Relaxed structures: R-3m YOF(0001) on Cccm SrGa2Te4(110)

6 cells of YOF(0001) on 1 of SrGa2Te4(110), with [10-10] along [1-10]; the film is strained by +3.1% and +2.8% in the plane and −2.5% along its normal. The learned potential PET-MAD placed the film on the substrate, for up to three pairs of terminations. DFT then relaxed up to 6 Å on each side of the interface, with the rest of the substrate held and the rest of the film rigid, and the same atoms of each slab alone.

The interface (36 F, 16 Ga, 36 O, 8 Sr, 32 Te and 36 Y atoms), relaxed in r2SCAN+rVV10:
164
Lattice="6.7384 0 0 0 11.715 0 0 0 56" pbc="T T F"
Te 3.03 3.853 6.682
Sr 6.186 2.881 7.641
Te 5.163 11.539 7.561
Ga 2.303 5.272 8.565
Te 6.57 5.973 8.818
Ga 3.248 11.635 9.097
Te 1.751 1.942 9.934
Te 1.776 9.649 9.877
Te 3.333 5.798 10.896
Ga 0.673 5.866 11.305
Ga 0.767 11.607 11.28
Te 4.946 11.703 11.838
Sr 3.324 2.929 12.806
Te 6.694 3.817 12.806
Te 6.694 7.897 12.806
Sr 3.324 8.786 12.806
Te 1.751 0 13.753
Ga 5.928 0 14.314
Ga 5.936 5.857 14.301
Te 3.296 5.857 14.642
Te 5.017 2.04 15.72
Te 5.017 9.675 15.72
Te 6.737 5.857 16.798
Ga 4.105 0 17.126
Ga 4.097 5.857 17.139
Te 1.543 0 17.687
Sr 6.709 2.929 18.634
Te 3.339 3.817 18.634
Te 3.339 7.897 18.634
Sr 6.709 8.786 18.634
Te 5.136 0 19.58
Ga 2.574 0 20.141
Ga 2.582 5.857 20.128
Te 6.68 5.857 20.469
Te 1.662 2.04 21.547
Te 1.662 9.675 21.547
Te 3.383 5.857 22.625
Ga 0.751 0 22.953
Ga 0.743 5.857 22.966
Te 4.927 0 23.514
Sr 3.354 2.929 24.46
Te 6.723 3.817 24.46
Te 6.723 7.897 24.46
Sr 3.354 8.786 24.46
Te 1.747 0.025 25.419
Ga 5.922 0.11 25.981
Ga 6.018 5.843 25.979
Te 3.335 5.853 26.256
Te 4.952 9.792 27.325
Te 4.981 2.07 27.441
Ga 3.651 0.088 28.422
Te 0.011 5.705 28.507
Ga 4.249 6.258 28.622
Te 1.68 0.119 29.924
Sr 0.132 8.874 29.92
Te 3.392 7.965 30.179
F 5.957 10.42 31.408
F 0.036 7.685 32.139
F 6.682 3.754 32.379
F 3.287 5.556 32.446
F 3.367 1.88 32.463
F 3.312 9.621 32.646
Y 2.165 3.739 33.313
Y 2.219 7.617 33.297
Y 5.524 9.53 33.338
Y 2.365 11.572 33.291
Y 5.528 1.909 33.384
Y 5.54 5.662 33.351
O 1.009 1.667 33.788
O 1.006 9.687 33.814
O 4.603 11.609 33.84
O 4.451 3.768 33.922
O 1.029 5.728 33.857
O 4.484 7.574 33.865
O 2.153 3.712 35.498
O 2.2 7.673 35.51
O 2.286 11.56 35.514
O 5.573 1.835 35.587
O 5.56 5.687 35.58
O 5.544 9.582 35.601
Y 1.086 1.761 36.043
Y 1.084 9.618 36.025
Y 4.432 3.756 36.108
Y 1.052 5.706 36.065
Y 4.441 7.648 36.084
Y 4.49 11.551 36.075
F 6.731 11.561 37.042
F 3.31 1.808 37.075
F 6.702 3.754 37.083
F 3.287 5.686 37.06
F 6.71 7.639 37.065
F 3.301 9.599 37.081
F 1.073 1.794 38.438
F 4.442 3.746 38.438
F 1.073 5.699 38.438
F 4.442 7.651 38.438
F 1.073 9.604 38.438
F 4.442 11.556 38.438
Y 3.32 1.795 39.437
Y 6.689 3.747 39.437
Y 3.32 5.699 39.437
Y 6.689 7.652 39.437
Y 3.32 9.604 39.437
Y 6.689 11.557 39.437
O 5.565 1.793 39.955
O 2.196 3.745 39.955
O 5.565 5.698 39.955
O 2.196 7.65 39.955
O 5.565 9.603 39.955
O 2.196 11.555 39.955
O 3.319 1.793 41.672
O 6.688 3.746 41.672
O 3.319 5.698 41.672
O 6.688 7.651 41.672
O 3.319 9.603 41.672
O 6.688 11.556 41.672
Y 5.567 1.794 42.191
Y 2.198 3.747 42.191
Y 5.567 5.699 42.191
Y 2.198 7.652 42.191
Y 5.567 9.604 42.191
Y 2.198 11.557 42.191
F 1.073 1.793 43.19
F 4.443 3.745 43.19
F 1.073 5.698 43.19
F 4.443 7.65 43.19
F 1.073 9.603 43.19
F 4.443 11.555 43.19
F 5.565 1.794 44.557
F 2.196 3.746 44.557
F 5.565 5.699 44.557
F 2.196 7.651 44.557
F 5.565 9.604 44.557
F 2.196 11.556 44.557
Y 1.069 1.795 45.567
Y 4.438 3.747 45.567
Y 1.069 5.7 45.567
Y 4.438 7.652 45.567
Y 1.069 9.605 45.567
Y 4.438 11.557 45.567
O 3.317 1.792 46.095
O 6.687 3.745 46.095
O 3.317 5.697 46.095
O 6.687 7.65 46.095
O 3.317 9.602 46.095
O 6.687 11.555 46.095
O 1.069 1.792 47.774
O 4.439 3.744 47.774
O 1.069 5.697 47.774
O 4.439 7.649 47.774
O 1.069 9.601 47.774
O 4.439 11.554 47.774
Y 3.317 1.79 48.308
Y 6.686 3.743 48.308
Y 3.317 5.695 48.308
Y 6.686 7.648 48.308
Y 3.317 9.6 48.308
Y 6.686 11.553 48.308
F 5.56 1.794 49.306
F 2.191 3.746 49.306
F 5.56 5.699 49.306
F 2.191 7.651 49.306
F 5.56 9.604 49.306
F 2.191 11.556 49.306

The strained slab of R-3m YOF(0001) alone (36 F, 36 O and 36 Y atoms), relaxed in r2SCAN+rVV10:
108
Lattice="6.7384 0 0 0 11.715 0 0 0 30.24" pbc="T T F"
F 3.318 1.778 6.641
F 6.687 3.731 6.641
F 3.317 5.685 6.641
F 6.688 7.636 6.641
F 3.316 9.588 6.641
F 6.687 11.542 6.641
Y 5.559 1.778 7.639
Y 2.19 3.73 7.64
Y 5.559 5.683 7.64
Y 2.19 7.635 7.639
Y 5.559 9.588 7.64
Y 2.189 11.54 7.64
O 1.069 1.778 8.168
O 4.439 3.731 8.168
O 1.069 5.683 8.168
O 4.438 7.636 8.168
O 1.068 9.589 8.168
O 4.439 11.54 8.167
O 5.557 1.778 9.847
O 2.188 3.731 9.848
O 5.557 5.683 9.847
O 2.188 7.636 9.847
O 5.557 9.588 9.848
O 2.188 11.541 9.847
Y 1.067 1.778 10.374
Y 4.435 3.731 10.374
Y 1.066 5.683 10.374
Y 4.435 7.636 10.374
Y 1.067 9.588 10.374
Y 4.436 11.541 10.374
F 3.31 1.778 11.375
F 6.68 3.731 11.375
F 3.31 5.683 11.375
F 6.68 7.636 11.375
F 3.31 9.589 11.375
F 6.68 11.541 11.375
F 1.06 1.778 12.752
F 4.429 3.731 12.752
F 1.06 5.683 12.752
F 4.429 7.636 12.752
F 1.06 9.588 12.752
F 4.429 11.541 12.752
Y 3.307 1.779 13.751
Y 6.676 3.732 13.751
Y 3.307 5.684 13.751
Y 6.676 7.637 13.751
Y 3.307 9.589 13.751
Y 6.676 11.542 13.751
O 5.553 1.778 14.269
O 2.184 3.73 14.269
O 5.553 5.683 14.269
O 2.184 7.635 14.269
O 5.553 9.588 14.269
O 2.184 11.54 14.269
O 3.306 1.778 15.986
O 6.675 3.731 15.986
O 3.306 5.683 15.986
O 6.675 7.636 15.986
O 3.306 9.588 15.986
O 6.675 11.541 15.986
Y 5.554 1.779 16.505
Y 2.185 3.732 16.505
Y 5.554 5.684 16.505
Y 2.185 7.636 16.505
Y 5.554 9.589 16.505
Y 2.185 11.541 16.505
F 1.061 1.777 17.504
F 4.43 3.73 17.504
F 1.061 5.682 17.504
F 4.43 7.635 17.504
F 1.061 9.587 17.504
F 4.43 11.54 17.504
F 5.552 1.778 18.871
F 2.183 3.731 18.871
F 5.552 5.683 18.871
F 2.183 7.636 18.871
F 5.552 9.588 18.871
F 2.183 11.541 18.871
Y 1.056 1.78 19.881
Y 4.426 3.732 19.881
Y 1.056 5.684 19.881
Y 4.426 7.637 19.881
Y 1.056 9.59 19.881
Y 4.426 11.542 19.881
O 3.305 1.777 20.409
O 6.674 3.73 20.409
O 3.305 5.682 20.409
O 6.674 7.635 20.409
O 3.305 9.587 20.409
O 6.674 11.539 20.409
O 1.057 1.776 22.088
O 4.426 3.729 22.088
O 1.057 5.681 22.088
O 4.426 7.634 22.088
O 1.057 9.586 22.088
O 4.426 11.539 22.088
Y 3.304 1.775 22.622
Y 6.673 3.728 22.622
Y 3.304 5.68 22.622
Y 6.673 7.633 22.622
Y 3.304 9.585 22.622
Y 6.673 11.538 22.622
F 5.547 1.779 23.62
F 2.178 3.731 23.62
F 5.547 5.684 23.62
F 2.178 7.636 23.62
F 5.547 9.589 23.62
F 2.178 11.541 23.62

The interface (36 F, 16 Ga, 36 O, 8 Sr, 32 Te and 36 Y atoms), relaxed in r2SCAN+rVV10:
164
Lattice="6.7384 0 0 0 11.715 0 0 0 56" pbc="T T F"
Te 1.869 1.931 6.814
Te 3.309 6.073 7.74
Ga 0.718 0.594 8.487
Ga 1.041 5.938 8.681
Te 4.955 0.034 8.915
Sr 3.343 3.017 9.597
Te 6.688 3.875 9.788
Te 6.698 7.962 9.871
Sr 3.357 8.728 9.944
Te 1.812 0.013 10.8
Ga 5.89 5.867 11.349
Ga 5.971 11.713 11.376
Te 3.276 5.843 11.687
Te 5.017 2.04 12.748
Te 5.017 9.675 12.748
Te 6.737 5.857 13.826
Ga 4.105 0 14.154
Ga 4.097 5.857 14.167
Te 1.543 0 14.715
Sr 6.709 2.929 15.662
Te 3.339 3.817 15.662
Te 3.339 7.897 15.662
Sr 6.709 8.786 15.662
Te 5.136 0 16.608
Ga 2.574 0 17.169
Ga 2.582 5.857 17.156
Te 6.68 5.857 17.497
Te 1.662 2.04 18.575
Te 1.662 9.675 18.575
Te 3.383 5.857 19.653
Ga 0.751 0 19.981
Ga 0.743 5.857 19.994
Te 4.927 0 20.542
Sr 3.354 2.929 21.489
Te 6.723 3.817 21.489
Te 6.723 7.897 21.489
Sr 3.354 8.786 21.489
Te 1.781 0 22.435
Ga 5.958 0 22.996
Ga 5.966 5.857 22.983
Te 3.326 5.857 23.324
Te 5.046 2.04 24.402
Te 5.046 9.675 24.402
Te 0.045 5.844 25.45
Ga 4.122 0.018 25.795
Ga 4.153 5.832 25.821
Te 1.541 0.049 26.31
Sr 6.7 3.015 27.25
Te 3.354 7.858 27.308
Te 3.359 3.805 27.399
Sr 6.677 8.693 27.383
Te 5.133 11.705 28.263
Ga 2.289 5.868 28.569
Ga 2.631 11.108 28.597
Te 6.684 5.748 29.346
Te 1.516 9.557 30.116
F 3.996 2.179 32.145
F 3.977 6.071 32.117
F 0.601 0.314 32.225
F 0.645 4.07 32.218
F 4.086 10.041 32.22
F 0.563 7.979 32.293
Y 2.878 0.237 33.205
Y 6.249 2.185 33.213
Y 2.871 4.125 33.205
Y 6.231 6.077 33.183
Y 2.871 8.035 33.186
Y 6.224 10.009 33.197
O 5.114 0.257 33.744
O 1.777 2.181 33.745
O 5.107 4.136 33.718
O 1.761 6.07 33.713
O 5.083 8.023 33.721
O 1.756 10 33.706
O 2.868 0.222 35.414
O 6.246 2.195 35.416
O 2.873 4.139 35.416
O 6.239 6.087 35.394
O 2.854 8.041 35.398
O 6.233 9.99 35.395
Y 5.115 0.234 35.94
Y 1.754 2.184 35.941
Y 5.118 4.142 35.932
Y 1.744 6.088 35.925
Y 5.108 8.037 35.925
Y 1.745 9.99 35.924
F 0.617 0.227 36.93
F 3.994 2.182 36.932
F 0.623 4.143 36.934
F 3.994 6.096 36.928
F 0.615 8.041 36.928
F 3.993 9.987 36.929
F 5.11 0.232 38.304
F 1.741 2.184 38.304
F 5.11 4.137 38.304
F 1.741 6.089 38.304
F 5.11 8.042 38.304
F 1.741 9.994 38.304
Y 0.619 0.233 39.302
Y 3.988 2.185 39.302
Y 0.619 4.138 39.302
Y 3.988 6.09 39.302
Y 0.619 8.043 39.302
Y 3.988 9.995 39.302
O 2.864 0.231 39.821
O 6.234 2.184 39.821
O 2.864 4.136 39.821
O 6.234 6.089 39.821
O 2.864 8.041 39.821
O 6.234 9.994 39.821
O 0.618 0.232 41.538
O 3.987 2.184 41.538
O 0.618 4.137 41.538
O 3.987 6.089 41.538
O 0.618 8.042 41.538
O 3.987 9.994 41.538
Y 2.866 0.233 42.056
Y 6.235 2.185 42.056
Y 2.866 4.138 42.056
Y 6.235 6.09 42.056
Y 2.866 8.043 42.056
Y 6.235 9.995 42.056
F 5.111 0.231 43.055
F 1.742 2.183 43.055
F 5.111 4.136 43.055
F 1.742 6.088 43.055
F 5.111 8.041 43.055
F 1.742 9.994 43.055
F 2.864 0.232 44.422
F 6.233 2.184 44.422
F 2.864 4.137 44.422
F 6.233 6.089 44.422
F 2.864 8.042 44.422
F 6.233 9.994 44.422
Y 5.106 0.233 45.433
Y 1.737 2.186 45.433
Y 5.106 4.138 45.433
Y 1.737 6.09 45.433
Y 5.106 8.043 45.433
Y 1.737 9.996 45.433
O 0.617 0.231 45.961
O 3.986 2.183 45.961
O 0.617 4.136 45.961
O 3.986 6.088 45.961
O 0.617 8.04 45.961
O 3.986 9.993 45.961
O 5.107 0.23 47.639
O 1.737 2.182 47.639
O 5.107 4.135 47.639
O 1.737 6.087 47.639
O 5.107 8.04 47.639
O 1.737 9.992 47.639
Y 0.616 0.229 48.174
Y 3.985 2.181 48.174
Y 0.616 4.134 48.174
Y 3.985 6.086 48.174
Y 0.616 8.039 48.174
Y 3.985 9.991 48.174
F 2.859 0.232 49.172
F 6.228 2.185 49.172
F 2.859 4.137 49.172
F 6.228 6.09 49.172
F 2.859 8.042 49.172
F 6.228 9.995 49.172
